Relaxed surfaces of GeSe (P63mc)

Miller indices refer to the conventional cell with roughly a = 3.7 Å, c = 9.9 Å. A slab's termination, or an adsorbate's site, needn't be the most stable one. Unless it was free, the lattice is the bulk crystal's, which may come from another functional.

A (0001) slab (2 Ge and 2 Se atoms), relaxed in r2SCAN+rVV10 with the first 2 atoms held:
4
Lattice="3.6151 0 0 -1.8075 3.1307 0 0 0 20.7638" pbc="T T F"
Ge 1.808 1.044 8.385
Se 1.808 1.044 12.379
Se 0 2.087 6.956
Ge 0 2.087 13.809
